Relaxed crystal structures

CdHfO3 (R3c), relaxed in r2SCAN:
{"group": "R3c", "cell": {"a": 5.545, "c": 14.385}, "sites": [["Cd", "6a", 0, 0, 0.285], ["Hf", "6a", 0, 0, 0.0114], ["O", "18b", 0.064, 0.3452, 0.0844]]}
